Relaxed structures from a DFT study of an O vacancy near the interface of nitrided SiO2 on the polar faces of 4H-SiC

They can include metastable forms and reference structures, such as a clean host or a free molecule. Learned potentials proposed many of the starting structures, and made any amorphous part.

A periodic cell (C166H6N26O123Si244), relaxed in HSE06:
565
Lattice="10.6704 11.089 0 -11.524 11.089 0 -0.4669 -0.38 26.8402" pbc="T T T"
C -3.515 11.796 0.578
C 7.562 11.784 0.559
C 3.287 7.288 0.708
C 0.204 7.939 0.699
C -9.491 13.146 0.733
C 1.595 13.142 0.731
C 2.861 18.376 0.705
C -0.233 19.005 0.688
C -0.966 2.933 0.82
C -4.768 6.519 0.758
C -1.418 14 0.841
C -5.189 17.6 0.764
C 1.215 5.054 0.887
N -2.722 8.781 0.911
N 8.369 8.779 0.91
N -5.69 9.561 0.893
N 5.404 9.561 0.894
N -0.556 10.963 0.935
N 10.545 10.96 0.917
N -6.513 12.459 0.948
N 4.577 12.46 0.948
C 0.772 16.134 0.873
N -1.851 5.817 1.029
N -8.649 10.24 0.961
N 2.448 10.243 0.968
N -4.422 14.69 0.978
N 6.667 14.692 0.99
N -7.328 15.367 0.997
N 3.762 15.366 0.992
N -2.28 16.904 1.039
Si 5.025 7.85 1.305
Si -6.073 7.852 1.311
Si -1.052 9.28 1.321
Si -3.989 10.007 1.27
Si 7.102 10.002 1.275
Si 9.304 12.215 1.326
Si 1.559 19.628 1.341
Si -1.48 20.363 1.306
Si 0.766 3.327 1.446
Si 2.946 5.512 1.445
Si -3.054 7.071 1.418
Si 1.99 8.545 1.352
Si -6.958 10.751 1.384
Si 4.137 10.753 1.387
Si -9.947 11.406 1.376
Si 1.148 11.407 1.384
Si -1.799 12.207 1.369
Si -4.834 12.98 1.369
Si 6.253 12.986 1.367
Si -7.76 13.671 1.386
Si 3.327 13.672 1.382
Si 0.322 14.409 1.433
Si 5.411 15.863 1.446
Si 2.51 16.597 1.432
Si -3.481 18.159 1.425
Si -2.323 4.13 1.452
Si -0.162 6.244 1.486
Si -2.749 15.217 1.463
Si -5.681 15.861 1.451
Si -0.593 17.326 1.491
C -6.108 7.77 3.218
C 4.992 7.768 3.216
C 1.99 8.492 3.246
C -0.973 9.231 3.23
C -3.969 10.025 3.201
C 7.128 10.025 3.2
C 9.256 12.216 3.227
C 1.56 19.579 3.239
C -1.399 20.319 3.219
C 0.746 3.328 3.309
C -2.268 4.082 3.315
C 2.882 5.56 3.31
C -0.122 6.282 3.335
C -3.123 7.052 3.292
C -6.957 10.728 3.267
C 4.141 10.728 3.269
C -9.947 11.463 3.263
C 1.151 11.463 3.27
C -1.839 12.211 3.256
C -4.814 12.942 3.259
C 6.283 12.941 3.256
C -7.811 13.675 3.277
C 3.283 13.675 3.274
C 0.314 14.415 3.304
C -2.696 15.17 3.324
C -5.666 15.911 3.315
C 5.426 15.915 3.312
C 2.45 16.648 3.301
C -0.55 17.367 3.338
C -3.549 18.141 3.296
Si 0.299 1.599 3.896
Si 2.453 3.825 3.925
Si -0.552 4.556 3.935
Si -3.544 5.325 3.932
Si 4.583 6.058 3.917
Si 1.589 6.782 3.921
Si -1.411 7.532 3.918
Si -4.401 8.294 3.873
Si 6.697 8.295 3.874
Si -7.393 9.001 3.876
Si 3.707 9.001 3.878
Si 0.72 9.733 3.889
Si -2.262 10.477 3.869
Si 8.838 10.48 3.855
Si -5.249 11.225 3.891
Si 5.848 11.225 3.891
Si -8.239 11.954 3.904
Si 2.859 11.954 3.907
Si -0.126 12.688 3.906
Si -3.119 13.435 3.912
Si 7.979 13.436 3.901
Si -6.097 14.173 3.912
Si 4.998 14.175 3.907
Si 2.022 14.913 3.921
Si -0.978 15.642 3.938
Si -3.969 16.413 3.938
Si 4.151 17.147 3.913
Si 1.16 17.87 3.919
Si -1.837 18.621 3.917
Si 0.293 20.822 3.882
C 0.299 1.603 5.786
C 2.447 3.831 5.806
C -0.55 4.565 5.811
C -3.543 5.321 5.81
C 4.58 6.059 5.802
C 1.586 6.787 5.808
C -1.412 7.533 5.802
C -4.405 8.279 5.779
C 6.693 8.28 5.779
C -7.39 9 5.781
C 3.709 9 5.783
C 0.725 9.732 5.784
C -2.263 10.473 5.77
C 8.835 10.475 5.76
C -5.25 11.223 5.791
C 5.848 11.224 5.79
C -8.235 11.959 5.796
C 2.863 11.959 5.798
C -0.126 12.693 5.793
C -3.114 13.436 5.799
C 7.984 13.436 5.791
C -6.092 14.179 5.798
C 5.004 14.18 5.795
C 2.019 14.92 5.804
C -0.976 15.653 5.814
C -3.968 16.411 5.814
C 4.15 17.148 5.799
C 1.159 17.876 5.806
C -1.838 18.623 5.801
C 0.298 20.821 5.778
Si 0.735 3.331 6.412
Si -2.266 4.08 6.41
Si 2.876 5.56 6.42
Si -0.13 6.3 6.415
Si -3.121 7.047 6.423
Si -6.105 7.78 6.421
Si 4.994 7.781 6.423
Si 2.007 8.509 6.428
Si -0.981 9.253 6.419
Si -3.971 9.994 6.414
Si 7.128 9.996 6.41
Si -6.958 10.725 6.417
Si 4.141 10.726 6.418
Si -9.944 11.455 6.402
Si 1.155 11.455 6.406
Si -1.835 12.194 6.402
Si 9.262 12.194 6.396
Si -4.819 12.944 6.424
Si 6.279 12.946 6.42
Si -7.797 13.685 6.416
Si 3.3 13.686 6.415
Si 0.309 14.42 6.417
Si -2.692 15.169 6.414
Si -5.673 15.909 6.427
Si 5.423 15.91 6.424
Si 2.448 16.648 6.419
Si -0.556 17.389 6.415
Si -3.547 18.136 6.424
Si 1.579 19.598 6.426
Si -1.407 20.343 6.415
C -1.408 1.102 8.274
C 0.736 3.335 8.293
C -2.271 4.088 8.281
C -5.25 4.82 8.312
C 2.879 5.56 8.296
C -0.134 6.307 8.29
C -3.117 7.044 8.315
C -6.106 7.776 8.312
C 4.993 7.776 8.312
C -9.092 8.509 8.323
C 2.006 8.509 8.325
C -0.978 9.258 8.311
C -3.971 9.992 8.306
C 7.127 9.993 8.303
C -6.958 10.725 8.313
C 4.14 10.725 8.313
C -9.94 11.451 8.28
C 1.158 11.451 8.284
C -1.834 12.19 8.279
C -4.818 12.949 8.311
C 6.279 12.95 8.308
C -7.791 13.69 8.293
C 3.307 13.691 8.293
C 0.31 14.424 8.296
C -2.697 15.176 8.284
C -5.676 15.908 8.314
C 2.451 16.65 8.296
C -0.56 17.396 8.29
C -3.543 18.133 8.315
C -1.405 20.348 8.307
Si -1.005 2.836 8.864
Si -3.966 3.592 8.935
Si 1.164 5.095 8.889
Si -1.83 5.803 8.932
Si -4.825 6.545 8.944
Si -2.685 8.771 8.941
Si -5.678 9.493 8.947
Si 5.421 9.493 8.946
Si -11.64 10.982 8.934
Si -0.542 10.982 8.938
Si -3.537 11.716 8.936
Si 7.56 11.717 8.933
Si -6.527 12.453 8.94
Si 4.571 12.454 8.939
Si -9.489 13.165 8.886
Si 1.61 13.165 8.889
Si -1.431 13.925 8.867
Si -4.393 14.68 8.937
Si -7.379 15.414 8.949
Si 3.718 15.415 8.949
Si 0.738 16.184 8.89
Si -2.255 16.892 8.934
Si -5.251 17.634 8.944
Si -3.111 19.86 8.939
Si -7.809 7.277 8.957
Si 3.289 7.277 8.957
Si 0.292 8.02 8.953
Si -8.668 10.233 8.954
Si 2.431 10.233 8.957
Si -0.135 19.109 8.952
C -1.012 2.835 10.711
C 1.166 5.108 10.748
C -9.477 13.155 10.745
C 1.621 13.156 10.748
C -1.438 13.924 10.714
C -3.958 3.598 10.828
C -1.825 5.801 10.832
C -4.821 6.546 10.839
C -2.681 8.78 10.833
C -5.683 9.484 10.846
C 5.415 9.484 10.845
C -11.632 10.992 10.837
C -0.533 10.992 10.841
C -3.535 11.722 10.831
C 7.562 11.723 10.828
C -6.531 12.454 10.833
C 4.567 12.455 10.833
C -4.385 14.686 10.829
C 0.74 16.198 10.75
C -2.25 16.89 10.834
C -5.247 17.633 10.838
C -3.109 19.869 10.831
C -7.817 7.27 10.862
C 3.281 7.269 10.861
C 0.28 8.017 10.86
C -8.674 10.228 10.864
C 2.425 10.228 10.866
C -7.376 15.417 10.855
C 3.721 15.418 10.857
C -0.147 19.106 10.859
Si 0.733 3.335 11.138
Si 0.307 14.424 11.141
Si -1.388 1.144 11.432
Si -2.231 4.065 11.435
Si -3.106 7.049 11.434
Si -1.814 12.233 11.435
Si -4.824 12.962 11.438
Si 6.274 12.963 11.437
Si -2.657 15.153 11.436
Si -3.532 18.138 11.433
Si -5.231 4.823 11.477
Si 2.845 5.54 11.487
Si -0.121 6.276 11.486
Si -6.111 7.752 11.492
Si 4.987 7.751 11.49
Si -9.112 8.495 11.485
Si 1.986 8.494 11.484
Si -0.978 9.282 11.476
Si -3.977 10 11.453
Si 7.12 10.001 11.451
Si -6.957 10.726 11.46
Si 4.141 10.727 11.46
Si -9.934 11.484 11.5
Si 1.165 11.485 11.503
Si -7.819 13.689 11.459
Si 3.279 13.691 11.461
Si -5.658 15.911 11.476
Si 2.418 16.63 11.49
Si -0.546 17.366 11.488
Si -1.405 20.37 11.472
C 0.734 3.33 12.861
C 0.309 14.419 12.864
C -1.369 1.173 13.328
C -3.096 7.063 13.297
C -3.987 10.012 13.338
C 7.111 10.012 13.336
C -6.961 10.713 13.349
C -1.795 12.263 13.333
C -4.84 12.976 13.306
C 6.258 12.977 13.306
C -3.523 18.151 13.296
C -2.193 4.053 13.353
C -5.189 4.836 13.39
C 2.825 5.502 13.423
C -0.129 6.253 13.438
C -6.129 7.724 13.412
C 4.97 7.722 13.409
C -9.13 8.486 13.369
C 1.969 8.484 13.367
C -0.983 9.317 13.384
C 4.139 10.714 13.35
C -7.836 13.704 13.366
C 3.264 13.706 13.369
C -2.619 15.141 13.352
C -5.616 15.923 13.39
C 2.398 16.593 13.427
C -0.554 17.343 13.442
C -1.411 20.404 13.379
C -9.932 11.508 13.486
C 1.169 11.509 13.491
Si 0.358 1.842 13.885
Si -2.689 2.36 13.919
Si 2.21 3.737 13.877
Si -0.373 4.384 13.889
Si -3.429 5.337 13.921
Si -7.415 8.984 13.926
Si 3.685 8.983 13.922
Si -2.295 10.558 13.943
Si 8.804 10.557 13.937
Si -5.269 11.254 13.941
Si 5.831 11.254 13.941
Si -0.067 12.931 13.888
Si -3.117 13.449 13.92
Si 1.785 14.827 13.88
Si -0.799 15.473 13.892
Si -3.857 16.424 13.918
Si 4.552 5.963 14.049
Si -1.417 7.587 13.954
Si -4.397 8.267 13.964
Si 6.7 8.266 13.962
Si -8.189 11.981 13.999
Si 2.913 11.982 14.004
Si -6.103 14.22 13.985
Si 4.998 14.223 13.987
Si -1.845 18.675 13.953
Si -6.544 5.965 14.05
Si 1.565 6.732 14.076
Si -10.38 9.746 14.062
Si 0.723 9.745 14.064
Si 1.14 17.824 14.084
C 0.734 3.302 15.174
C 0.308 14.391 15.177
H -4.383 8.263 15.444
H 6.713 8.263 15.442
O -3.135 5.467 15.534
O -7.615 8.942 15.548
O 3.49 8.937 15.543
O -3.559 16.551 15.53
O -2.701 2.193 15.557
O -2.552 10.746 15.576
O 8.556 10.741 15.571
O -7.883 12.065 15.622
O 3.226 12.07 15.625
O -3.136 13.285 15.559
O 4.549 5.678 15.688
N -1.585 7.788 15.667
N -5.225 11.509 15.682
N 5.882 11.51 15.683
N -6.151 14.2 15.746
N 4.958 14.207 15.749
O 4.126 16.771 15.69
N -2.016 18.875 15.665
N 0.749 9.427 15.808
N 0.307 20.523 15.806
N 1.628 6.792 15.853
N 1.206 17.892 15.865
Si 7.504 11.848 16.183
Si -3.606 11.853 16.186
H 0.718 3.273 16.262
Si -8.971 8.448 16.286
Si 2.137 8.43 16.277
Si -6.468 12.563 16.283
Si 4.643 12.569 16.285
H 0.292 14.363 16.265
Si -2.108 6.336 16.431
Si -2.532 17.42 16.426
O -0.741 5.455 16.702
Si -0.606 8.784 16.692
Si -6.506 15.592 16.727
Si 4.599 15.6 16.732
O -1.163 16.544 16.698
Si -1.044 19.875 16.693
Si 0.61 6.263 17.174
Si 0.183 17.356 17.18
O -4.973 5.214 17.709
O -2.875 6.795 17.748
O 0.036 7.691 17.717
O -5.395 16.279 17.698
O -3.301 17.872 17.743
O -0.396 18.783 17.717
O 2.603 8.399 17.802
O -8.525 8.469 17.816
O -1.285 9.72 17.82
O -3.618 11.971 17.765
O 7.507 11.957 17.762
O -7.584 15.031 17.843
O 3.521 15.032 17.843
O -1.732 20.791 17.834
O -6.618 12.613 17.899
O 4.503 12.62 17.901
Si -4.209 6.367 18.539
Si -4.648 17.452 18.514
O 1.157 5.665 18.604
O 0.719 16.761 18.615
O 5.958 7.686 18.69
Si -7.523 13.68 18.747
Si 3.593 13.683 18.748
O 0.28 0.672 18.813
O -5.107 7.694 18.768
O -0.151 11.788 18.842
O -9.013 13.096 18.931
O 2.108 13.082 18.923
Si -1.07 10.498 19.214
Si -1.494 21.574 19.223
Si 2.469 8.859 19.327
O 6.039 10.347 19.305
O -5.073 10.36 19.329
O 2.055 10.42 19.299
Si -3.897 11.478 19.267
Si 7.213 11.468 19.262
Si -8.64 8.88 19.357
O -9.027 10.45 19.399
Si 1.315 11.84 19.534
Si -9.808 11.862 19.557
Si 5.535 8.853 19.731
Si -5.568 8.871 19.782
O -2.522 10.829 19.76
O 8.584 10.828 19.78
O -3.637 5.797 19.929
O -4.092 16.915 19.925
Si 0.687 6.389 20.019
O -7.161 8.79 19.983
O 3.944 8.805 19.971
Si 0.237 17.488 20.026
O -0.947 6.213 20.122
O 1.433 7.85 20.073
O -4.088 12.817 20.146
O 7.01 12.812 20.13
O -1.402 17.334 20.106
O 0.998 18.942 20.084
O -6.913 13.853 20.225
O 4.199 13.871 20.226
O -0.361 9.857 20.563
O -0.772 20.952 20.577
Si -2.726 16.622 20.74
Si -2.276 5.505 20.753
O -2.6 14.994 20.837
O -2.153 3.878 20.859
O 6.215 8.476 21.138
O -10.123 12.035 21.149
O 1.076 11.963 21.142
O -4.934 8.55 21.223
Si -3.157 2.692 21.335
Si -3.609 13.821 21.329
O 1.195 5.688 21.394
O 0.705 16.775 21.407
Si -6.397 13.71 21.745
Si 4.721 13.68 21.741
Si -10.845 10.739 21.836
Si 0.25 10.725 21.814
O -4.986 14.501 21.865
O 6.139 14.45 21.892
O -2.519 6.106 22.223
O -3.393 10.429 22.18
O 7.641 10.406 22.169
O 5.034 12.141 22.158
O -6.056 12.19 22.209
O -2.962 17.207 22.218
O -2.423 1.82 22.489
Si 6.624 9.209 22.5
O -2.899 12.983 22.529
Si -4.429 9.261 22.564
O -0.941 11.271 22.731
O -0.535 0.047 22.802
O 1.264 9.939 22.802
O -9.719 10.041 22.775
O -7.533 14.219 22.757
O 3.598 14.17 22.774
Si 1.292 5.791 22.998
Si 8.573 11.409 23.011
Si -2.498 11.481 22.997
Si 0.815 16.832 23.014
O 5.344 9.813 23.268
O 7.342 8.147 23.433
O -3.707 8.154 23.442
O -5.616 9.924 23.427
O 1.836 4.375 23.516
Si -3.355 6.595 23.494
O 2.341 6.924 23.464
Si 4.872 11.323 23.545
O 1.455 15.44 23.473
Si -3.801 17.686 23.489
O 1.784 18.028 23.488
Si -6.123 11.434 23.642
O -4.695 5.708 23.676
O -5.138 16.792 23.677
O -0.091 6.118 23.755
O -0.573 17.022 23.805
O 3.313 11.306 23.883
Si 3.182 3.678 24.033
O -7.674 11.354 24.025
Si 2.774 14.731 24.03
Si -8.975 10.419 24.173
Si 2.042 10.37 24.164
O -6.559 7.294 24.59
O 8.207 11.104 24.575
O -2.816 11.201 24.57
O 4.582 7.328 24.697
O 4.187 4.699 24.778
Si -5.821 5.868 24.813
Si 5.286 5.875 24.837
O -2.456 6.509 24.814
Si -8.141 7.531 24.78
Si 2.987 7.531 24.803
O 5.727 11.956 24.787
O -5.222 12.187 24.794
O 3.778 15.752 24.782
O -2.912 17.613 24.813
O -8.513 9.076 24.912
O 2.558 9.062 24.931
Si -0.967 6.042 25.113
O 1.088 11.228 25.133
O -9.971 11.251 25.126
O 2.189 13.636 25.069
O -8.884 13.661 25.08
Si -1.477 17.013 25.147
O -0.047 2.158 25.235
O -0.512 13.228 25.252
O -2.815 2.361 25.366
O -1.103 4.463 25.49
Si 7.186 11.95 25.522
O -1.771 15.434 25.483
Si -3.752 12.117 25.558
Si 1.436 1.67 25.697
Si 0.978 12.744 25.694
Si -1.355 2.907 25.845
Si -1.921 13.841 25.835
O 2.539 6.722 26.143
O -0.3 7.136 26.146
O 2.124 17.822 26.139
O -5.022 5.925 26.208
O -5.422 16.958 26.224
O -0.758 18.117 26.157
H 0.787 4.679 26.638
H 0.329 15.753 26.621
